Relaxed structures from a DFT study of C at the coincidence interface of Ir(111) with N-terminated TiN(111)

They can include metastable forms and reference structures, such as a clean host or a free molecule. Learned potentials proposed many of the starting structures, and made any amorphous part.

A slab (CIr93N52Ti39), relaxed in r2SCAN with the first 42 atoms held:
185
Lattice="10.8748 0 0 -5.4374 9.4178 0 0 0 32.82" pbc="T T F"
Ti 7.55 0.943 12.436
Ti 2.505 2.425 12.401
Ti 5.468 3.04 12.425
Ti 3.389 5.272 12.439
Ti 1.255 7.512 12.445
Ti 4.16 8.182 12.442
Ti -3.866 8.955 12.449
Ti 4.538 0.226 12.466
Ti -0.409 1.743 12.467
Ti 8.428 3.881 12.514
Ti 0.479 4.67 12.451
Ti 6.262 5.952 12.511
Ti -1.74 6.808 12.533
N 2.851 0.74 13.329
N 0.884 2.955 13.33
N 3.794 3.553 13.324
N 10.812 0.065 13.394
N 5.825 1.366 13.387
N 6.695 4.219 13.409
N -1.159 5.136 13.415
N 1.765 5.807 13.392
N 4.616 6.474 13.442
N -3.465 7.292 13.416
N -0.461 7.974 13.44
N 8.801 2.199 13.454
N 2.506 8.688 13.609
Ir -0.15 0.739 15.307
Ir 2.589 0.84 15.314
Ir 7.947 0.832 15.347
Ir 5.299 0.951 15.302
Ir -1.645 3.09 15.284
Ir 1.109 3.146 15.314
Ir 3.842 3.274 15.309
Ir 6.533 3.368 15.304
Ir -0.319 5.431 15.304
Ir 2.393 5.567 15.305
Ir 5.172 5.687 15.282
Ir -4.112 7.881 15.308
Ir -1.414 7.909 15.284
Ir 1.184 7.924 15.351
Ir 3.858 7.929 15.352
Ir -2.922 5.562 15.462
N 2.925 0.716 6.504
N 5.857 1.442 6.509
N 8.781 2.174 6.516
N 0.832 2.898 6.504
N 3.768 3.619 6.501
N 6.696 4.344 6.516
N -1.258 5.071 6.519
N 1.671 5.795 6.51
N 4.605 6.518 6.514
N -3.348 7.238 6.519
N -0.422 7.961 6.517
N 2.509 8.69 6.512
N 5.434 9.414 6.511
Ti 1.253 1.207 7.239
Ti 4.18 1.926 7.234
Ti 2.092 4.101 7.236
Ti 5.021 4.828 7.249
Ti 2.931 7 7.25
Ti 9.198 0.483 7.252
Ti 7.104 2.654 7.256
Ti -0.841 3.379 7.256
Ti -2.928 5.551 7.268
Ti 0.001 6.269 7.261
Ti 5.859 7.729 7.259
Ti -2.091 8.445 7.256
Ti 0.834 9.168 7.251
N 4.594 0.233 8.787
N 7.529 0.962 8.792
N -0.42 1.693 8.787
N 2.508 2.411 8.778
N 5.444 3.137 8.788
N 8.366 3.868 8.808
N 0.41 4.591 8.793
N 3.35 5.306 8.783
N 6.28 6.03 8.807
N -1.682 6.755 8.812
N 1.252 7.483 8.794
N 4.181 8.206 8.792
N -3.766 8.924 8.794
Ti 10.839 0.026 9.909
Ti 2.919 0.706 9.873
Ti 5.849 1.399 9.902
Ti 8.75 2.167 9.926
Ti 0.819 2.911 9.877
Ti 3.782 3.62 9.865
Ti 6.695 4.333 9.918
Ti -1.253 5.077 9.928
Ti 1.712 5.805 9.904
Ti 4.616 6.545 9.922
Ti -3.357 7.244 9.926
Ti -0.401 7.939 9.932
Ti 2.51 8.686 9.914
N 9.194 0.479 11.139
N 1.239 1.211 11.084
N 4.182 1.914 11.078
N 7.116 2.635 11.124
N -0.84 3.384 11.118
N 2.102 4.109 11.08
N 5.026 4.821 11.108
N 0.012 6.288 11.13
N 2.932 7.006 11.136
N 5.836 7.729 11.127
N -2.101 8.445 11.119
N 0.84 9.166 11.138
N -2.929 5.551 11.16
Ir 1.196 0.067 17.505
Ir 3.901 0.079 17.516
Ir 6.589 0.081 17.528
Ir 9.326 0.064 17.527
Ir -0.204 2.394 17.506
Ir 2.516 2.421 17.496
Ir 7.921 2.41 17.501
Ir 5.213 2.455 17.503
Ir -1.57 4.728 17.544
Ir 1.136 4.746 17.505
Ir 3.848 4.791 17.506
Ir 6.552 4.807 17.538
Ir -2.876 7.148 17.548
Ir -0.175 7.114 17.515
Ir 2.507 7.117 17.53
Ir 5.238 7.163 17.498
Ir 1.158 1.635 19.724
Ir 3.872 1.645 19.743
Ir 6.588 1.643 19.714
Ir 9.309 1.63 19.722
Ir -0.208 3.987 19.726
Ir 2.512 3.988 19.737
Ir 5.233 3.997 19.743
Ir 7.947 3.991 19.728
Ir 1.159 6.339 19.735
Ir 6.586 6.345 19.732
Ir 3.871 6.35 19.734
Ir -2.92 8.694 19.743
Ir -0.191 8.707 19.744
Ir 2.518 8.696 19.72
Ir 5.237 8.698 19.714
Ir -1.568 6.347 19.75
Ir -0.213 0.85 21.946
Ir 6.586 3.213 21.943
Ir -4.279 7.919 21.949
Ir 7.956 0.848 21.95
Ir 2.506 0.864 21.964
Ir 5.247 0.855 21.955
Ir -1.568 3.204 21.962
Ir 1.159 3.209 21.953
Ir 3.872 3.201 21.971
Ir -0.198 5.549 21.96
Ir -2.926 5.559 21.96
Ir 2.512 5.567 21.972
Ir 5.234 5.561 21.973
Ir -1.566 7.905 21.978
Ir 1.162 7.917 21.962
Ir 3.876 7.907 21.956
Ir 3.887 0.072 24.126
Ir -1.577 4.765 24.137
Ir 1.149 0.069 24.16
Ir 6.59 0.082 24.169
Ir 9.311 0.066 24.166
Ir -0.235 2.397 24.172
Ir 2.54 2.411 24.171
Ir 5.24 2.447 24.197
Ir 7.959 2.416 24.16
Ir 1.18 4.784 24.151
Ir 3.88 4.775 24.198
Ir 6.539 4.765 24.19
Ir -2.92 7.137 24.151
Ir 2.546 7.109 24.202
Ir 5.208 7.093 24.189
Ir -0.203 7.153 24.158
Ir 1.092 1.628 26.288
Ir 6.702 1.697 26.29
Ir 2.375 3.922 26.309
Ir 7.92 3.946 26.28
Ir -0.228 4.014 26.293
Ir -1.564 6.277 26.323
Ir 1.109 6.302 26.311
Ir 6.684 6.365 26.291
Ir 2.58 8.734 26.295
Ir 5.168 8.702 26.294
Ir 3.886 1.761 26.358
Ir -3.009 8.657 26.394
Ir -0.09 8.666 26.399
C 3.893 0.111 27.329
